Relaxed structures: Pnnm FeAs2(010) on P42/nmc ZrO2(100)

5 cells of FeAs2(010) on 4 of ZrO2(100), with [100] along [001]; the film is strained by +0.5% and −0.8% in the plane and +0.3% along its normal. The learned potential PET-MAD placed the film on the substrate, for up to three pairs of terminations. DFT then relaxed up to 6 Å on each side of the interface, with the rest of the substrate held and the rest of the film rigid, and the same atoms of each slab alone.

The interface (80 As, 40 Fe, 88 O and 44 Zr atoms), relaxed in r2SCAN+rVV10:
252
Lattice="0 5.2012 0 -14.3834 0 0 0 0 56" pbc="T T F"
O -12.586 0.977 6.898
O -8.991 0.977 6.898
O -5.395 0.977 6.898
O -1.799 0.977 6.898
O -12.586 3.428 6.953
O -8.99 3.428 6.953
O -5.395 3.428 6.953
O -1.799 3.428 6.953
Zr -10.788 2.107 7.238
Zr -7.192 2.107 7.238
Zr -3.596 2.107 7.238
Zr 0 2.107 7.238
Zr -12.585 4.759 8.503
Zr -8.989 4.759 8.503
Zr -5.393 4.759 8.503
Zr -1.797 4.759 8.503
O -14.382 0.749 8.757
O -10.786 0.749 8.757
O -7.19 0.749 8.757
O -3.594 0.749 8.757
O -10.789 3.389 8.79
O -7.193 3.389 8.79
O -3.597 3.389 8.79
O -0.001 3.389 8.79
O -12.588 4.185 10.567
O -8.992 4.185 10.567
O -5.396 4.185 10.567
O -1.8 4.185 10.567
O -12.585 1.598 10.721
O -8.989 1.598 10.721
O -5.393 1.598 10.721
O -1.797 1.598 10.721
Zr -14.381 2.546 10.724
Zr -10.785 2.546 10.724
Zr -7.189 2.546 10.724
Zr -3.593 2.546 10.724
Zr -12.585 0 12.409
Zr -8.99 0 12.409
Zr -5.394 0 12.409
Zr -1.798 0 12.409
O -10.787 1.041 12.409
O -7.192 1.041 12.409
O -3.596 1.041 12.409
O 0 1.041 12.409
O -10.787 3.642 12.409
O -7.192 3.642 12.409
O -3.596 3.642 12.409
O 0 3.642 12.409
O -12.585 1.559 14.207
O -8.99 1.559 14.207
O -5.394 1.559 14.207
O -1.798 1.559 14.207
Zr -10.787 2.601 14.207
Zr -7.192 2.601 14.207
Zr -3.596 2.601 14.207
Zr 0 2.601 14.207
O -12.585 4.16 14.207
O -8.99 4.16 14.207
O -5.394 4.16 14.207
O -1.798 4.16 14.207
Zr -12.585 0 16.005
Zr -8.99 0 16.005
Zr -5.394 0 16.005
Zr -1.798 0 16.005
O -10.787 1.041 16.005
O -7.192 1.041 16.005
O -3.596 1.041 16.005
O 0 1.041 16.005
O -10.787 3.642 16.005
O -7.192 3.642 16.005
O -3.596 3.642 16.005
O 0 3.642 16.005
O -12.585 1.559 17.803
O -8.99 1.559 17.803
O -5.394 1.559 17.803
O -1.798 1.559 17.803
Zr -10.787 2.601 17.803
Zr -7.192 2.601 17.803
Zr -3.596 2.601 17.803
Zr 0 2.601 17.803
O -12.585 4.16 17.803
O -8.99 4.16 17.803
O -5.394 4.16 17.803
O -1.798 4.16 17.803
Zr -12.585 0 19.601
Zr -8.99 0 19.601
Zr -5.394 0 19.601
Zr -1.798 0 19.601
O -10.787 1.041 19.601
O -7.192 1.041 19.601
O -3.596 1.041 19.601
O 0 1.041 19.601
O -10.787 3.642 19.601
O -7.192 3.642 19.601
O -3.596 3.642 19.601
O 0 3.642 19.601
O -8.99 1.578 21.35
O -1.798 4.126 21.345
O -1.796 1.511 21.416
O -12.571 1.551 21.409
O -5.407 1.553 21.409
Zr -10.825 2.59 21.392
Zr -7.155 2.592 21.393
Zr -3.575 2.579 21.366
Zr -0.018 2.579 21.366
O -12.624 4.183 21.381
O -5.356 4.183 21.38
O -8.991 4.134 21.463
O -14.334 0.955 23.157
O -10.716 1.017 23.191
O -7.26 1.029 23.186
O -3.641 0.956 23.152
O -3.497 3.58 23.166
O -0.101 3.577 23.166
Zr -1.796 5.068 23.232
Zr -8.984 5.18 23.192
O -11.171 3.559 23.263
O -6.818 3.573 23.262
Zr -12.578 5.144 23.265
Zr -5.399 5.15 23.262
O -8.992 3.612 24.42
O -1.798 1.445 24.613
O -12.484 1.511 24.919
O -5.493 1.516 24.904
Zr -14.379 2.33 24.869
Zr -3.599 2.333 24.865
Zr -10.668 2.472 24.943
Zr -7.309 2.48 24.943
O -8.986 1.294 25.22
O -1.801 3.975 25.188
O -13.171 4.125 25.187
O -4.814 4.125 25.184
As -10.532 4.684 26.712
As -7.45 4.685 26.714
As -13.339 4.786 26.873
As -4.646 4.788 26.871
As -1.801 4.809 26.851
Fe -8.991 1.092 27.346
Fe -11.938 1.185 27.498
Fe -6.046 1.186 27.503
Fe -3.245 1.208 27.502
Fe -0.356 1.207 27.502
As -13.336 2.83 28.31
As -10.433 2.815 28.26
As -7.551 2.815 28.262
As -4.648 2.831 28.31
As -1.801 2.829 28.296
As -8.992 0.277 29.588
As -11.853 0.298 29.661
As -6.131 0.298 29.663
As -3.23 0.288 29.66
As -0.37 0.288 29.66
Fe -13.294 3.82 30.434
Fe -10.418 3.803 30.428
Fe -7.567 3.803 30.428
Fe -4.689 3.821 30.434
Fe -1.8 3.803 30.452
As -8.992 2.137 31.247
As -11.864 2.162 31.274
As -6.119 2.163 31.274
As -3.243 2.152 31.28
As -0.358 2.151 31.28
As -13.307 4.734 32.592
As -10.43 4.734 32.592
As -7.553 4.734 32.592
As -4.677 4.734 32.592
As -1.8 4.734 32.592
Fe -11.868 1.207 33.416
Fe -8.992 1.207 33.416
Fe -6.115 1.207 33.416
Fe -3.238 1.207 33.416
Fe -0.362 1.207 33.416
As -13.307 2.882 34.239
As -10.43 2.882 34.239
As -7.553 2.882 34.239
As -4.677 2.882 34.239
As -1.8 2.882 34.239
As -11.868 0.281 35.577
As -8.992 0.281 35.577
As -6.115 0.281 35.577
As -3.238 0.281 35.577
As -0.362 0.281 35.577
Fe -13.307 3.808 36.4
Fe -10.43 3.808 36.4
Fe -7.553 3.808 36.4
Fe -4.677 3.808 36.4
Fe -1.8 3.808 36.4
As -11.868 2.134 37.223
As -8.992 2.134 37.223
As -6.115 2.134 37.223
As -3.238 2.134 37.223
As -0.362 2.134 37.223
As -13.307 4.734 38.561
As -10.43 4.734 38.561
As -7.553 4.734 38.561
As -4.677 4.734 38.561
As -1.8 4.734 38.561
Fe -11.868 1.207 39.384
Fe -8.992 1.207 39.384
Fe -6.115 1.207 39.384
Fe -3.238 1.207 39.384
Fe -0.362 1.207 39.384
As -13.307 2.882 40.207
As -10.43 2.882 40.207
As -7.553 2.882 40.207
As -4.677 2.882 40.207
As -1.8 2.882 40.207
As -11.868 0.281 41.545
As -8.992 0.281 41.545
As -6.115 0.281 41.545
As -3.238 0.281 41.545
As -0.362 0.281 41.545
Fe -13.307 3.808 42.368
Fe -10.43 3.808 42.368
Fe -7.553 3.808 42.368
Fe -4.677 3.808 42.368
Fe -1.8 3.808 42.368
As -11.868 2.134 43.191
As -8.992 2.134 43.191
As -6.115 2.134 43.191
As -3.238 2.134 43.191
As -0.362 2.134 43.191
As -13.305 4.752 44.507
As -10.428 4.752 44.507
As -7.551 4.752 44.507
As -4.675 4.752 44.507
As -1.798 4.752 44.507
Fe -11.865 1.202 45.327
Fe -8.989 1.202 45.327
Fe -6.112 1.202 45.327
Fe -3.235 1.202 45.327
Fe -0.359 1.202 45.327
As -13.305 2.873 46.121
As -10.428 2.873 46.121
As -7.552 2.873 46.121
As -4.675 2.873 46.121
As -1.798 2.873 46.121
As -11.863 0.253 47.503
As -8.987 0.253 47.503
As -6.11 0.253 47.503
As -3.233 0.253 47.503
As -0.357 0.253 47.503
Fe -13.307 3.741 48.193
Fe -10.431 3.741 48.193
Fe -7.554 3.741 48.193
Fe -4.677 3.741 48.193
Fe -1.801 3.741 48.193
As -11.865 2.143 49.159
As -8.989 2.143 49.159
As -6.112 2.143 49.159
As -3.235 2.143 49.159
As -0.358 2.143 49.159

The strained slab of Pnnm FeAs2(010) alone (80 As and 40 Fe atoms), relaxed in r2SCAN+rVV10:
120
Lattice="0 5.2012 0 -14.3834 0 0 0 0 35.84" pbc="T T F"
As -13.306 4.778 6.58
As -10.429 4.778 6.58
As -7.552 4.778 6.58
As -4.676 4.778 6.58
As -1.799 4.778 6.58
Fe -11.867 1.163 7.606
Fe -8.991 1.163 7.606
Fe -6.114 1.163 7.606
Fe -3.237 1.163 7.606
Fe -0.361 1.163 7.606
As -13.306 2.906 8.264
As -10.429 2.906 8.264
As -7.552 2.906 8.264
As -4.676 2.906 8.264
As -1.799 2.906 8.264
As -11.867 0.282 9.664
As -8.991 0.282 9.664
As -6.114 0.282 9.664
As -3.237 0.282 9.664
As -0.361 0.282 9.664
Fe -13.306 3.819 10.465
Fe -10.429 3.819 10.465
Fe -7.552 3.819 10.465
Fe -4.676 3.819 10.465
Fe -1.799 3.819 10.465
As -11.867 2.156 11.286
As -8.991 2.156 11.286
As -6.114 2.156 11.286
As -3.237 2.156 11.286
As -0.361 2.156 11.286
As -13.306 4.744 12.623
As -10.429 4.744 12.623
As -7.552 4.744 12.623
As -4.676 4.744 12.623
As -1.799 4.744 12.623
Fe -11.867 1.217 13.446
Fe -8.991 1.217 13.446
Fe -6.114 1.217 13.446
Fe -3.237 1.217 13.446
Fe -0.361 1.217 13.446
As -13.306 2.891 14.268
As -10.429 2.891 14.268
As -7.552 2.891 14.268
As -4.676 2.891 14.268
As -1.799 2.891 14.268
As -11.867 0.291 15.607
As -8.991 0.291 15.607
As -6.114 0.291 15.607
As -3.237 0.291 15.607
As -0.36 0.291 15.607
Fe -13.306 3.817 16.43
Fe -10.429 3.817 16.43
Fe -7.552 3.817 16.43
Fe -4.676 3.817 16.43
Fe -1.799 3.817 16.43
As -11.867 2.143 17.253
As -8.991 2.143 17.253
As -6.114 2.143 17.253
As -3.237 2.143 17.253
As -0.36 2.143 17.253
As -13.306 4.744 18.591
As -10.429 4.744 18.591
As -7.552 4.744 18.591
As -4.676 4.744 18.591
As -1.799 4.744 18.591
Fe -11.867 1.217 19.414
Fe -8.991 1.217 19.414
Fe -6.114 1.217 19.414
Fe -3.237 1.217 19.414
Fe -0.361 1.217 19.414
As -13.306 2.891 20.237
As -10.429 2.891 20.237
As -7.552 2.891 20.237
As -4.676 2.891 20.237
As -1.799 2.891 20.237
As -11.867 0.291 21.575
As -8.991 0.291 21.575
As -6.114 0.291 21.575
As -3.237 0.291 21.575
As -0.36 0.291 21.575
Fe -13.306 3.817 22.398
Fe -10.429 3.817 22.398
Fe -7.552 3.817 22.398
Fe -4.676 3.817 22.398
Fe -1.799 3.817 22.398
As -11.867 2.143 23.221
As -8.991 2.143 23.221
As -6.114 2.143 23.221
As -3.237 2.143 23.221
As -0.36 2.143 23.221
As -13.303 4.761 24.537
As -10.427 4.761 24.537
As -7.55 4.761 24.537
As -4.673 4.761 24.537
As -1.797 4.761 24.537
Fe -11.864 1.211 25.358
Fe -8.988 1.211 25.358
Fe -6.111 1.211 25.358
Fe -3.234 1.211 25.358
Fe -0.358 1.211 25.358
As -13.304 2.883 26.151
As -10.427 2.883 26.151
As -7.551 2.883 26.151
As -4.674 2.883 26.151
As -1.797 2.883 26.151
As -11.862 0.263 27.533
As -8.986 0.263 27.533
As -6.109 0.263 27.533
As -3.232 0.263 27.533
As -0.356 0.263 27.533
Fe -13.306 3.75 28.224
Fe -10.43 3.75 28.224
Fe -7.553 3.75 28.224
Fe -4.676 3.75 28.224
Fe -1.8 3.75 28.224
As -11.864 2.152 29.189
As -8.987 2.152 29.189
As -6.111 2.152 29.189
As -3.234 2.152 29.189
As -0.357 2.152 29.189
